Relaxed structures from a DFT study of the etch step (*O)3SiH + H2O(g) → (*O)3Si(OH) + H2(g) (H2O replacing H) on α-cristobalite SiO2(101) with 4.9 Si-H per nm²

They can include metastable forms, forms that only their symmetry keeps from distorting, and reference structures, such as a clean host or a free molecule. Many lattices were held, and may come from another functional. Learned potentials proposed many of the starting structures, and made any amorphous part.

A slab (16 H, 56 O and 32 Si atoms), relaxed in r2SCAN+rVV10 with the first 40 atoms held:
104
Lattice="12.8567 0 0 -2.0524 12.6918 0 0 0 22.5" pbc="T T F"
H 7.08 2.814 6
H 3.353 5.987 6
H -0.375 9.16 6
H 8.755 12.333 6
H 1.73 0.184 6.474
H 10.859 3.357 6.474
H 7.132 6.53 6.474
H 3.405 9.703 6.474
O 5.86 1.102 7.332
O 2.133 4.275 7.332
O 11.262 7.448 7.332
O 7.535 10.621 7.332
Si 6.589 2.542 7.355
Si 2.862 5.715 7.355
Si -0.866 8.888 7.355
Si 8.264 12.061 7.355
Si 2.254 0.295 7.843
O 9.267 0.518 7.774
Si 11.383 3.467 7.843
O 5.539 3.691 7.774
Si 7.656 6.64 7.843
O 1.812 6.864 7.774
Si 3.929 9.813 7.843
O 10.941 10.037 7.774
O 0 2.816 7.898
O 9.129 5.989 7.898
O 5.402 9.162 7.898
O 1.675 12.335 7.898
Si 5.232 0.017 8.345
O 2.383 1.84 8.29
Si 1.505 3.19 8.345
O 11.512 5.013 8.29
Si 10.634 6.363 8.345
O 7.785 8.186 8.29
Si 6.907 9.536 8.345
O 4.058 11.358 8.29
O 7.806 2.577 8.414
O 4.078 5.75 8.414
O 0.351 8.923 8.414
O 9.481 12.096 8.414
Si 9.104 1.72 8.845
Si 5.376 4.892 8.845
Si 1.649 8.065 8.845
Si 10.779 11.238 8.845
O 10.409 2.674 8.867
O 6.681 5.846 8.867
O 2.954 9.019 8.867
O -0.773 12.192 8.867
O 5.265 0.643 9.836
O 1.539 3.816 9.836
O 10.668 6.989 9.836
O 6.941 10.162 9.836
O 8.897 1.126 10.329
O 5.169 4.298 10.329
O 1.442 7.471 10.329
O 10.573 10.644 10.33
Si 4.697 0.368 11.32
O 0.218 2.11 11.316
Si 0.97 3.54 11.32
O 9.347 5.283 11.317
Si 10.1 6.713 11.32
O 5.619 8.456 11.316
Si 6.372 9.887 11.32
O 1.892 11.629 11.319
O 3.657 1.533 11.728
O -0.07 4.705 11.728
O 9.06 7.879 11.728
O 5.332 11.052 11.728
Si 9.503 1.281 11.82
Si 5.776 4.454 11.819
Si 2.048 7.626 11.82
Si -1.679 10.8 11.821
O 10.969 0.611 11.901
O 7.242 3.783 11.9
O 3.514 6.955 11.9
O -0.213 10.129 11.904
O 9.652 2.834 12.246
O 5.925 6.008 12.244
O 2.198 9.179 12.245
O -1.53 12.353 12.246
Si 12.478 1.005 12.341
Si 8.751 4.177 12.341
Si 5.023 7.35 12.34
Si 1.296 10.522 12.343
O 5.897 0.396 12.403
O 2.17 3.568 12.404
O 11.3 6.741 12.404
O 7.572 9.914 12.405
O 8.511 0.518 12.838
Si 3.489 2.722 12.824
O 4.784 3.691 12.839
Si -0.239 5.894 12.823
O 1.057 6.863 12.839
Si 8.891 9.067 12.823
O 10.186 10.037 12.839
Si 5.163 12.24 12.823
H 12.519 1.522 13.716
H 8.791 4.695 13.716
H 5.064 7.866 13.716
H 1.339 11.038 13.719
H 3.31 2.177 14.172
H -0.415 5.349 14.172
H 8.713 8.521 14.172
H 4.985 11.696 14.171

A slab (18 H, 57 O and 32 Si atoms), relaxed in r2SCAN+rVV10 with the first 40 atoms held:
107
Lattice="12.8567 0 0 -2.0524 12.6918 0 0 0 22.5" pbc="T T F"
H 7.08 2.814 6
H 3.353 5.987 6
H -0.375 9.16 6
H 8.755 12.333 6
H 1.73 0.184 6.474
H 10.859 3.357 6.474
H 7.132 6.53 6.474
H 3.405 9.703 6.474
O 5.86 1.102 7.332
O 2.133 4.275 7.332
O 11.262 7.448 7.332
O 7.535 10.621 7.332
Si 6.589 2.542 7.355
Si 2.862 5.715 7.355
Si -0.866 8.888 7.355
Si 8.264 12.061 7.355
Si 2.254 0.295 7.843
O 9.267 0.518 7.774
Si 11.383 3.467 7.843
O 5.539 3.691 7.774
Si 7.656 6.64 7.843
O 1.812 6.864 7.774
Si 3.929 9.813 7.843
O 10.941 10.037 7.774
O 0 2.816 7.898
O 9.129 5.989 7.898
O 5.402 9.162 7.898
O 1.675 12.335 7.898
Si 5.232 0.017 8.345
O 2.383 1.84 8.29
Si 1.505 3.19 8.345
O 11.512 5.013 8.29
Si 10.634 6.363 8.345
O 7.785 8.186 8.29
Si 6.907 9.536 8.345
O 4.058 11.358 8.29
O 7.806 2.577 8.414
O 4.078 5.75 8.414
O 0.351 8.923 8.414
O 9.481 12.096 8.414
Si 9.103 1.72 8.844
Si 5.376 4.892 8.846
Si 1.65 8.066 8.845
Si 10.779 11.238 8.846
O 10.409 2.672 8.869
O 6.681 5.846 8.867
O 2.954 9.021 8.867
O -0.772 12.192 8.866
O 5.273 0.65 9.833
O 1.544 3.813 9.836
O 10.661 6.992 9.836
O 6.946 10.163 9.833
O 8.89 1.125 10.332
O 5.174 4.294 10.331
O 1.452 7.466 10.329
O 10.576 10.644 10.329
Si 4.761 0.349 11.33
O 0.315 2.045 11.326
Si 1.014 3.499 11.328
O 9.415 5.229 11.308
Si 10.127 6.683 11.328
O 5.696 8.414 11.33
Si 6.428 9.854 11.328
O 2.013 11.584 11.344
O 11.025 0.607 11.82
Si 9.553 1.254 11.797
O 3.696 1.474 11.781
Si 5.808 4.425 11.812
O -0.051 4.63 11.768
Si 2.084 7.59 11.812
O 9.058 7.799 11.789
O -0.145 10.124 11.815
Si -1.633 10.754 11.808
O 5.363 10.991 11.766
O 7.279 3.759 11.857
O 3.559 6.932 11.857
Si 12.521 0.958 12.344
O 9.666 2.791 12.28
Si 8.779 4.147 12.331
O 5.956 5.97 12.266
Si 5.059 7.317 12.337
O 2.231 9.133 12.274
Si 1.344 10.488 12.333
O -1.506 12.295 12.282
O 6.003 0.416 12.37
O 2.236 3.556 12.387
O 11.354 6.714 12.381
O 7.655 9.913 12.376
O 8.624 0.423 12.842
Si 3.532 2.695 12.84
O 4.844 3.64 12.841
Si -0.203 5.853 12.827
O 1.113 6.795 12.827
Si 8.94 9.036 12.849
O 10.297 9.908 12.812
Si 5.219 12.21 12.822
H 12.523 1.506 13.705
H 8.791 4.677 13.702
H 5.065 7.835 13.713
H 1.331 11.001 13.71
H 7.945 12.182 14.097
H 3.335 2.186 14.2
H -0.396 5.346 14.188
H 8.729 8.531 14.206
H 5.018 11.713 14.187
O 8.708 11.815 14.565
H 8.636 12.158 15.46

A slab (18 H, 57 O and 32 Si atoms), relaxed in r2SCAN+rVV10 with the first 40 atoms held:
107
Lattice="12.8567 0 0 -2.0524 12.6918 0 0 0 22.5" pbc="T T F"
H 7.08 2.814 6
H 3.353 5.987 6
H -0.375 9.16 6
H 8.755 12.333 6
H 1.73 0.184 6.474
H 10.859 3.357 6.474
H 7.132 6.53 6.474
H 3.405 9.703 6.474
O 5.86 1.102 7.332
O 2.133 4.275 7.332
O 11.262 7.448 7.332
O 7.535 10.621 7.332
Si 6.589 2.542 7.355
Si 2.862 5.715 7.355
Si -0.866 8.888 7.355
Si 8.264 12.061 7.355
Si 2.254 0.295 7.843
O 9.267 0.518 7.774
Si 11.383 3.467 7.843
O 5.539 3.691 7.774
Si 7.656 6.64 7.843
O 1.812 6.864 7.774
Si 3.929 9.813 7.843
O 10.941 10.037 7.774
O 0 2.816 7.898
O 9.129 5.989 7.898
O 5.402 9.162 7.898
O 1.675 12.335 7.898
Si 5.232 0.017 8.345
O 2.383 1.84 8.29
Si 1.505 3.19 8.345
O 11.512 5.013 8.29
Si 10.634 6.363 8.345
O 7.785 8.186 8.29
Si 6.907 9.536 8.345
O 4.058 11.358 8.29
O 7.806 2.577 8.414
O 4.078 5.75 8.414
O 0.351 8.923 8.414
O 9.481 12.096 8.414
Si 9.104 1.72 8.845
Si 5.376 4.893 8.844
Si 1.649 8.066 8.845
Si 10.779 11.239 8.845
O 10.409 2.673 8.867
O 6.681 5.846 8.867
O 2.954 9.019 8.866
O -0.773 12.193 8.867
O 5.263 0.639 9.837
O 1.539 3.818 9.835
O 10.665 6.989 9.836
O 6.954 10.157 9.837
O 8.894 1.128 10.33
O 5.168 4.3 10.329
O 1.443 7.472 10.33
O 10.573 10.646 10.33
Si 4.694 0.374 11.323
O 0.215 2.117 11.317
Si 0.969 3.548 11.319
O 9.338 5.287 11.32
Si 10.092 6.716 11.319
O 5.597 8.476 11.316
Si 6.364 9.9 11.314
O 1.879 11.64 11.331
O 3.663 1.55 11.723
O -0.073 4.714 11.722
O 9.052 7.886 11.722
O 5.34 11.086 11.691
Si 9.5 1.283 11.82
Si 5.771 4.467 11.819
Si 2.041 7.635 11.823
Si -1.683 10.805 11.822
O 10.969 0.616 11.901
O 7.234 3.792 11.909
O 3.507 6.961 11.913
O -0.219 10.132 11.914
O 9.644 2.836 12.249
O 5.923 6.024 12.234
O 2.191 9.188 12.245
O -1.532 12.359 12.246
Si 12.477 1.011 12.341
Si 8.745 4.181 12.347
Si 5.016 7.363 12.341
O 5.894 0.402 12.404
O 2.166 3.575 12.406
O 11.289 6.744 12.406
O 7.551 9.914 12.418
Si 1.291 10.53 12.356
O 8.518 0.509 12.839
Si 3.488 2.733 12.824
O 4.776 3.713 12.842
Si -0.246 5.899 12.821
O 1.046 6.873 12.839
Si 8.881 9.072 12.819
O 10.17 10.049 12.836
Si 5.157 12.25 12.806
H 12.517 1.528 13.716
H 8.793 4.701 13.721
H 5.07 7.875 13.718
H 1.328 11.04 13.732
H 3.315 2.185 14.171
H -0.423 5.349 14.168
H 8.71 8.525 14.169
O 4.887 11.646 14.284
H 6.595 2.564 14.653
H 5.637 11.293 14.767
H 7.08 2.115 14.998

A slab (18 H, 57 O and 32 Si atoms), relaxed in r2SCAN+rVV10 with the first 40 atoms held:
107
Lattice="12.8567 0 0 -2.0524 12.6918 0 0 0 22.5" pbc="T T F"
H 7.08 2.814 6
H 3.353 5.987 6
H -0.375 9.16 6
H 8.755 12.333 6
H 1.73 0.184 6.474
H 10.859 3.357 6.474
H 7.132 6.53 6.474
H 3.405 9.703 6.474
O 5.86 1.102 7.332
O 2.133 4.275 7.332
O 11.262 7.448 7.332
O 7.535 10.621 7.332
Si 6.589 2.542 7.355
Si 2.862 5.715 7.355
Si -0.866 8.888 7.355
Si 8.264 12.061 7.355
Si 2.254 0.295 7.843
O 9.267 0.518 7.774
Si 11.383 3.467 7.843
O 5.539 3.691 7.774
Si 7.656 6.64 7.843
O 1.812 6.864 7.774
Si 3.929 9.813 7.843
O 10.941 10.037 7.774
O 0 2.816 7.898
O 9.129 5.989 7.898
O 5.402 9.162 7.898
O 1.675 12.335 7.898
Si 5.232 0.017 8.345
O 2.383 1.84 8.29
Si 1.505 3.19 8.345
O 11.512 5.013 8.29
Si 10.634 6.363 8.345
O 7.785 8.186 8.29
Si 6.907 9.536 8.345
O 4.058 11.358 8.29
O 7.806 2.577 8.414
O 4.078 5.75 8.414
O 0.351 8.923 8.414
O 9.481 12.096 8.414
Si 9.104 1.721 8.846
Si 5.375 4.893 8.845
Si 1.648 8.065 8.846
Si 10.779 11.238 8.845
O 10.411 2.672 8.868
O 6.681 5.845 8.868
O 2.953 9.019 8.867
O -0.773 12.193 8.867
O 5.269 0.641 9.837
O 1.537 3.812 9.837
O 10.678 7.001 9.83
O 6.949 10.156 9.837
O 8.9 1.136 10.338
O 5.155 4.301 10.33
O 1.441 7.47 10.331
O 10.573 10.643 10.329
Si 4.711 0.348 11.32
Si 1.002 3.53 11.331
O 9.412 5.239 11.279
Si 10.123 6.689 11.312
O 5.639 8.429 11.311
Si 6.392 9.859 11.32
O 1.923 11.602 11.316
O 0.274 2.087 11.35
O 3.66 1.497 11.745
O 9.059 7.828 11.741
O 5.348 11.023 11.732
Si 9.517 1.283 11.824
O 7.279 3.804 11.829
Si 5.802 4.442 11.805
O -0.049 4.677 11.759
Si 2.055 7.612 11.819
Si -1.672 10.776 11.819
O 10.986 0.619 11.89
O 3.523 6.943 11.884
O -0.198 10.118 11.883
O 9.649 2.821 12.296
Si 8.771 4.187 12.343
O 5.918 5.986 12.266
Si 5.027 7.335 12.34
O 2.208 9.163 12.256
Si 1.307 10.505 12.34
O -1.533 12.324 12.268
O 5.923 0.386 12.396
Si 12.495 0.988 12.358
O 2.232 3.585 12.384
O 11.326 6.733 12.392
O 7.592 9.884 12.402
O 8.528 0.496 12.843
Si 3.518 2.703 12.823
O 4.863 3.614 12.835
Si -0.225 5.881 12.836
O 1.076 6.843 12.843
Si 8.904 9.027 12.828
O 10.206 9.989 12.83
Si 5.177 12.211 12.819
H 12.517 1.497 13.736
H 8.806 4.783 13.679
H 5.057 7.866 13.71
H 1.336 11.031 13.712
H 6.475 2.606 14.13
H 3.328 2.181 14.179
H -0.414 5.355 14.189
H 8.724 8.497 14.181
H 4.996 11.682 14.173
H 7.805 1.887 14.325
O 7.273 2.613 14.672

A slab (18 H, 57 O and 32 Si atoms), relaxed in r2SCAN+rVV10 with the first 40 atoms held:
107
Lattice="12.8567 0 0 -2.0524 12.6918 0 0 0 22.5" pbc="T T F"
H 7.08 2.814 6
H 3.353 5.987 6
H -0.375 9.16 6
H 8.755 12.333 6
H 1.73 0.184 6.474
H 10.859 3.357 6.474
H 7.132 6.53 6.474
H 3.405 9.703 6.474
O 5.86 1.102 7.332
O 2.133 4.275 7.332
O 11.262 7.448 7.332
O 7.535 10.621 7.332
Si 6.589 2.542 7.355
Si 2.862 5.715 7.355
Si -0.866 8.888 7.355
Si 8.264 12.061 7.355
Si 2.254 0.295 7.843
O 9.267 0.518 7.774
Si 11.383 3.467 7.843
O 5.539 3.691 7.774
Si 7.656 6.64 7.843
O 1.812 6.864 7.774
Si 3.929 9.813 7.843
O 10.941 10.037 7.774
O 0 2.816 7.898
O 9.129 5.989 7.898
O 5.402 9.162 7.898
O 1.675 12.335 7.898
Si 5.232 0.017 8.345
O 2.383 1.84 8.29
Si 1.505 3.19 8.345
O 11.512 5.013 8.29
Si 10.634 6.363 8.345
O 7.785 8.186 8.29
Si 6.907 9.536 8.345
O 4.058 11.358 8.29
O 7.806 2.577 8.414
O 4.078 5.75 8.414
O 0.351 8.923 8.414
O 9.481 12.096 8.414
Si 9.104 1.721 8.844
Si 5.377 4.892 8.847
Si 1.649 8.065 8.845
Si 10.779 11.238 8.844
O 10.41 2.671 8.868
O 6.681 5.847 8.866
O 2.953 9.02 8.867
O -0.773 12.192 8.867
O 5.263 0.644 9.835
O 1.538 3.81 9.838
O 10.672 6.993 9.834
O 6.949 10.159 9.837
O 8.894 1.136 10.335
O 5.169 4.301 10.331
O 1.441 7.471 10.329
O 10.569 10.644 10.329
Si 4.691 0.367 11.318
O 0.214 2.104 11.319
Si 0.971 3.534 11.323
O 9.364 5.26 11.289
Si 10.1 6.698 11.313
O 5.609 8.458 11.311
Si 6.378 9.878 11.318
O 1.885 11.628 11.312
O 3.657 1.533 11.733
O -0.07 4.7 11.729
O 9.052 7.856 11.727
O 5.349 11.056 11.719
Si 9.5 1.296 11.823
Si 5.778 4.456 11.823
Si 2.044 7.626 11.82
Si -1.685 10.792 11.82
O 10.96 0.615 11.911
O 7.248 3.797 11.887
O 3.51 6.955 11.904
O -0.217 10.127 11.901
O 5.924 6.013 12.245
O 2.194 9.18 12.245
Si 12.475 1.002 12.346
O 9.64 2.837 12.284
Si 5.02 7.351 12.339
Si 1.293 10.522 12.339
O -1.544 12.344 12.255
O 5.895 0.384 12.398
O 2.165 3.559 12.412
Si 8.747 4.194 12.353
O 11.296 6.733 12.403
O 7.571 9.895 12.409
Si 3.493 2.722 12.83
O 4.778 3.699 12.834
Si -0.241 5.89 12.822
O 1.052 6.863 12.838
Si 8.891 9.045 12.822
O 10.184 10.018 12.834
Si 5.156 12.232 12.817
O 8.504 0.527 12.851
H 12.518 1.519 13.721
H 8.813 4.781 13.694
H 5.062 7.876 13.712
H 1.335 11.042 13.713
H 3.316 2.176 14.178
H -0.416 5.346 14.172
H 8.717 8.502 14.173
H 4.99 11.687 14.167
H 8.044 1.79 14.349
O 7.522 2.481 14.778
H 7.897 2.565 15.659

A slab (18 H, 57 O and 32 Si atoms), relaxed in r2SCAN+rVV10 with the first 40 atoms held:
107
Lattice="12.8567 0 0 -2.0524 12.6918 0 0 0 22.5" pbc="T T F"
H 7.08 2.814 6
H 3.353 5.987 6
H -0.375 9.16 6
H 8.755 12.333 6
H 1.73 0.184 6.474
H 10.859 3.357 6.474
H 7.132 6.53 6.474
H 3.405 9.703 6.474
O 5.86 1.102 7.332
O 2.133 4.275 7.332
O 11.262 7.448 7.332
O 7.535 10.621 7.332
Si 6.589 2.542 7.355
Si 2.862 5.715 7.355
Si -0.866 8.888 7.355
Si 8.264 12.061 7.355
Si 2.254 0.295 7.843
O 9.267 0.518 7.774
Si 11.383 3.467 7.843
O 5.539 3.691 7.774
Si 7.656 6.64 7.843
O 1.812 6.864 7.774
Si 3.929 9.813 7.843
O 10.941 10.037 7.774
O 0 2.816 7.898
O 9.129 5.989 7.898
O 5.402 9.162 7.898
O 1.675 12.335 7.898
Si 5.232 0.017 8.345
O 2.383 1.84 8.29
Si 1.505 3.19 8.345
O 11.512 5.013 8.29
Si 10.634 6.363 8.345
O 7.785 8.186 8.29
Si 6.907 9.536 8.345
O 4.058 11.358 8.29
O 7.806 2.577 8.414
O 4.078 5.75 8.414
O 0.351 8.923 8.414
O 9.481 12.096 8.414
Si 9.104 1.719 8.846
Si 5.377 4.893 8.846
Si 1.648 8.065 8.845
Si 10.778 11.238 8.846
O 10.409 2.673 8.867
O 6.683 5.844 8.867
O 2.954 9.018 8.867
O -0.773 12.192 8.867
O 5.271 0.639 9.837
O 1.541 3.816 9.836
O 10.668 6.988 9.836
O 6.949 10.171 9.831
O 8.898 1.123 10.33
O 5.172 4.308 10.337
O 1.429 7.472 10.329
O 10.573 10.643 10.331
Si 4.721 0.338 11.322
O 0.263 2.076 11.315
Si 0.989 3.518 11.321
O 9.413 5.256 11.345
Si 10.136 6.701 11.33
O 5.691 8.408 11.288
Si 6.399 9.859 11.315
O 1.926 11.595 11.314
O 3.671 1.495 11.74
O 5.336 10.997 11.747
Si 9.516 1.255 11.818
Si 5.795 4.449 11.822
O -0.068 4.659 11.751
O 3.555 6.969 11.823
Si 2.077 7.608 11.803
O 9.081 7.843 11.761
Si -1.666 10.782 11.819
O 10.99 0.599 11.874
O 7.266 3.788 11.878
O -0.197 10.116 11.878
Si 12.494 0.984 12.339
O 9.654 2.802 12.268
O 5.924 5.986 12.299
Si 5.044 7.352 12.344
O 2.193 9.15 12.269
Si 1.307 10.503 12.341
O -1.518 12.331 12.263
O 5.927 0.371 12.396
O 2.206 3.562 12.391
Si 8.773 4.158 12.351
O 11.367 6.756 12.381
O 7.607 9.906 12.39
O 8.54 0.465 12.83
Si 3.507 2.69 12.822
O 4.814 3.655 12.841
Si -0.208 5.87 12.825
O 1.14 6.776 12.832
Si 8.91 9.05 12.836
O 10.215 10.006 12.842
Si 5.182 12.2 12.828
H 12.516 1.513 13.709
H 8.79 4.671 13.728
H 5.069 7.94 13.684
H 1.334 11.031 13.712
H 2.778 5.717 14.073
H 3.32 2.17 14.179
H -0.401 5.355 14.182
H 8.718 8.526 14.19
H 4.996 11.677 14.183
H 4.119 5.05 14.358
O 3.538 5.754 14.666

A slab (18 H, 57 O and 32 Si atoms), relaxed in r2SCAN+rVV10 with the first 40 atoms held:
107
Lattice="12.8567 0 0 -2.0524 12.6918 0 0 0 22.5" pbc="T T F"
H 7.08 2.814 6
H 3.353 5.987 6
H -0.375 9.16 6
H 8.755 12.333 6
H 1.73 0.184 6.474
H 10.859 3.357 6.474
H 7.132 6.53 6.474
H 3.405 9.703 6.474
O 5.86 1.102 7.332
O 2.133 4.275 7.332
O 11.262 7.448 7.332
O 7.535 10.621 7.332
Si 6.589 2.542 7.355
Si 2.862 5.715 7.355
Si -0.866 8.888 7.355
Si 8.264 12.061 7.355
Si 2.254 0.295 7.843
O 9.267 0.518 7.774
Si 11.383 3.467 7.843
O 5.539 3.691 7.774
Si 7.656 6.64 7.843
O 1.812 6.864 7.774
Si 3.929 9.813 7.843
O 10.941 10.037 7.774
O 0 2.816 7.898
O 9.129 5.989 7.898
O 5.402 9.162 7.898
O 1.675 12.335 7.898
Si 5.232 0.017 8.345
O 2.383 1.84 8.29
Si 1.505 3.19 8.345
O 11.512 5.013 8.29
Si 10.634 6.363 8.345
O 7.785 8.186 8.29
Si 6.907 9.536 8.345
O 4.058 11.358 8.29
O 7.806 2.577 8.414
O 4.078 5.75 8.414
O 0.351 8.923 8.414
O 9.481 12.096 8.414
Si 9.103 1.72 8.843
Si 5.376 4.892 8.846
Si 1.65 8.066 8.845
Si 10.779 11.238 8.846
O 10.409 2.672 8.869
O 6.681 5.846 8.868
O 2.954 9.02 8.867
O -0.772 12.193 8.866
O 5.271 0.649 9.833
O 1.542 3.813 9.837
O 10.659 6.99 9.836
O 6.945 10.163 9.834
O 8.889 1.125 10.331
O 5.172 4.295 10.331
O 1.45 7.468 10.329
O 10.577 10.644 10.329
Si 4.745 0.354 11.328
O 0.288 2.057 11.321
Si 1 3.507 11.325
O 9.394 5.24 11.311
Si 10.114 6.69 11.327
O 5.679 8.42 11.324
Si 6.413 9.859 11.325
O 1.988 11.594 11.341
O 11.011 0.606 11.84
Si 9.541 1.259 11.801
O 3.685 1.487 11.768
Si 5.796 4.431 11.816
O -0.06 4.647 11.757
Si 2.073 7.597 11.815
O 9.051 7.818 11.775
O -0.159 10.125 11.838
Si -1.644 10.763 11.812
O 5.349 11 11.753
O 7.266 3.763 11.87
O 3.547 6.936 11.869
Si 12.511 0.968 12.347
O 9.657 2.798 12.276
Si 8.768 4.153 12.335
O 5.946 5.977 12.264
Si 5.049 7.324 12.338
O 2.224 9.143 12.269
Si 1.335 10.496 12.338
O -1.513 12.307 12.276
O 5.981 0.416 12.375
O 2.215 3.556 12.392
O 11.335 6.719 12.387
O 7.631 9.915 12.385
O 8.602 0.432 12.84
Si 3.517 2.7 12.836
O 4.825 3.651 12.841
Si -0.217 5.862 12.824
O 1.095 6.81 12.828
Si 8.925 9.044 12.846
O 10.272 9.931 12.815
Si 5.202 12.212 12.817
H 12.523 1.516 13.708
H 8.789 4.68 13.707
H 5.065 7.846 13.712
H 1.337 11.01 13.716
H 7.944 12.15 14.074
H 3.325 2.181 14.193
H -0.404 5.345 14.183
H 8.721 8.524 14.199
H 5.007 11.704 14.179
O 8.689 11.825 14.596
H 8.505 12.125 15.492

A slab (16 H, 57 O and 32 Si atoms), relaxed in r2SCAN+rVV10 with the first 40 atoms held:
105
Lattice="12.8567 0 0 -2.0524 12.6918 0 0 0 22.5" pbc="T T F"
H 7.08 2.814 6
H 3.353 5.987 6
H -0.375 9.16 6
H 8.755 12.333 6
H 1.73 0.184 6.474
H 10.859 3.357 6.474
H 7.132 6.53 6.474
H 3.405 9.703 6.474
O 5.86 1.102 7.332
O 2.133 4.275 7.332
O 11.262 7.448 7.332
O 7.535 10.621 7.332
Si 6.589 2.542 7.355
Si 2.862 5.715 7.355
Si -0.866 8.888 7.355
Si 8.264 12.061 7.355
Si 2.254 0.295 7.843
O 9.267 0.518 7.774
Si 11.383 3.467 7.843
O 5.539 3.691 7.774
Si 7.656 6.64 7.843
O 1.812 6.864 7.774
Si 3.929 9.813 7.843
O 10.941 10.037 7.774
O 0 2.816 7.898
O 9.129 5.989 7.898
O 5.402 9.162 7.898
O 1.675 12.335 7.898
Si 5.232 0.017 8.345
O 2.383 1.84 8.29
Si 1.505 3.19 8.345
O 11.512 5.013 8.29
Si 10.634 6.363 8.345
O 7.785 8.186 8.29
Si 6.907 9.536 8.345
O 4.058 11.358 8.29
O 7.806 2.577 8.414
O 4.078 5.75 8.414
O 0.351 8.923 8.414
O 9.481 12.096 8.414
Si 9.104 1.719 8.846
Si 5.377 4.893 8.845
Si 1.65 8.066 8.844
Si 10.779 11.239 8.845
O 10.409 2.673 8.867
O 6.681 5.847 8.867
O 2.955 9.019 8.868
O -0.773 12.192 8.867
O 5.27 0.643 9.836
O 1.539 3.814 9.837
O 10.668 6.988 9.837
O 6.941 10.163 9.834
O 8.894 1.125 10.33
O 5.167 4.301 10.33
O 1.44 7.477 10.33
O 10.575 10.644 10.33
Si 4.696 0.367 11.317
O 0.206 2.115 11.32
Si 0.967 3.541 11.32
O 9.345 5.284 11.32
Si 10.097 6.715 11.32
O 5.609 8.463 11.315
Si 6.367 9.892 11.317
O 1.879 11.632 11.302
O 3.66 1.535 11.724
O -0.066 4.714 11.725
O 9.057 7.881 11.727
O 5.326 11.061 11.71
Si 9.494 1.28 11.824
Si 5.771 4.458 11.821
Si 2.044 7.633 11.821
Si -1.687 10.804 11.824
O 10.96 0.609 11.907
O 7.237 3.788 11.904
O 3.509 6.961 11.904
O -0.219 10.132 11.916
O 9.644 2.834 12.248
O 5.92 6.012 12.247
O 2.197 9.188 12.248
O -1.536 12.358 12.246
Si 12.469 1.007 12.345
Si 8.747 4.178 12.345
Si 5.019 7.355 12.339
Si 1.292 10.53 12.334
O 5.886 0.376 12.409
O 2.166 3.565 12.406
O 11.296 6.743 12.405
O 7.567 9.915 12.399
O 8.499 0.52 12.837
Si 3.487 2.72 12.823
O 4.777 3.697 12.839
Si -0.241 5.898 12.823
O 1.051 6.876 12.841
Si 8.883 9.069 12.822
O 10.178 10.04 12.84
Si 5.164 12.237 12.818
H 12.514 1.525 13.72
H 8.789 4.696 13.719
H 5.059 7.876 13.714
H 1.356 11.055 13.708
H 3.312 2.172 14.17
H -0.416 5.351 14.171
H 8.705 8.523 14.17
O 5.047 11.651 14.322
H 4.326 11.051 14.523

A slab (16 H, 57 O and 32 Si atoms), relaxed in r2SCAN+rVV10 with the first 40 atoms held:
105
Lattice="12.8567 0 0 -2.0524 12.6918 0 0 0 22.5" pbc="T T F"
H 7.08 2.814 6
H 3.353 5.987 6
H -0.375 9.16 6
H 8.755 12.333 6
H 1.73 0.184 6.474
H 10.859 3.357 6.474
H 7.132 6.53 6.474
H 3.405 9.703 6.474
O 5.86 1.102 7.332
O 2.133 4.275 7.332
O 11.262 7.448 7.332
O 7.535 10.621 7.332
Si 6.589 2.542 7.355
Si 2.862 5.715 7.355
Si -0.866 8.888 7.355
Si 8.264 12.061 7.355
Si 2.254 0.294 7.843
O 9.266 0.518 7.774
Si 11.383 3.467 7.843
O 5.539 3.691 7.774
Si 7.656 6.64 7.843
O 1.812 6.864 7.774
Si 3.929 9.813 7.843
O 10.942 10.037 7.774
O 0 2.816 7.898
O 9.129 5.989 7.898
O 5.402 9.162 7.898
O 1.675 12.335 7.898
Si 5.232 0.017 8.345
O 2.383 1.84 8.29
Si 1.505 3.19 8.345
O 11.512 5.013 8.29
Si 10.634 6.363 8.345
O 7.785 8.186 8.29
Si 6.907 9.536 8.345
O 4.058 11.358 8.29
O 7.806 2.577 8.414
O 4.078 5.75 8.414
O 0.351 8.923 8.414
O 9.48 12.096 8.414
Si 9.104 1.719 8.846
Si 5.377 4.893 8.845
Si 1.65 8.066 8.845
Si 10.779 11.239 8.845
O 10.409 2.672 8.867
O 6.681 5.847 8.867
O 2.955 9.019 8.868
O -0.773 12.193 8.868
O 5.264 0.641 9.837
O 1.539 3.819 9.835
O 10.667 6.991 9.835
O 6.953 10.158 9.837
O 8.895 1.127 10.331
O 5.168 4.3 10.329
O 1.443 7.473 10.33
O 10.573 10.646 10.331
Si 4.693 0.378 11.322
O 0.211 2.123 11.32
Si 0.967 3.552 11.319
O 9.336 5.295 11.321
Si 10.093 6.723 11.318
O 5.596 8.483 11.324
Si 6.365 9.904 11.316
O 1.877 11.645 11.329
O 3.663 1.555 11.722
O -0.071 4.722 11.72
O 9.054 7.894 11.719
O 5.344 11.095 11.689
Si 9.499 1.288 11.821
Si 5.77 4.469 11.82
Si 2.042 7.639 11.823
Si -1.682 10.808 11.822
O 10.966 0.618 11.906
O 7.234 3.793 11.909
O 3.507 6.964 11.913
O -0.219 10.135 11.914
O 9.645 2.842 12.244
O 5.924 6.026 12.231
O 2.193 9.193 12.239
O -1.532 12.363 12.242
Si 12.476 1.014 12.342
Si 8.745 4.185 12.345
Si 5.017 7.364 12.344
O 5.892 0.404 12.405
O 2.164 3.58 12.406
O 11.289 6.751 12.405
O 7.554 9.922 12.417
Si 1.292 10.534 12.355
O 8.512 0.523 12.842
Si 3.486 2.736 12.823
O 4.774 3.717 12.842
Si -0.245 5.906 12.82
O 1.045 6.881 12.841
Si 8.882 9.077 12.819
O 10.172 10.054 12.839
Si 5.157 12.256 12.807
H 12.518 1.528 13.719
H 8.792 4.7 13.721
H 5.068 7.87 13.723
H 1.332 11.043 13.732
H 3.31 2.187 14.17
H -0.424 5.355 14.167
H 8.711 8.527 14.167
O 4.891 11.646 14.283
H 5.649 11.341 14.785
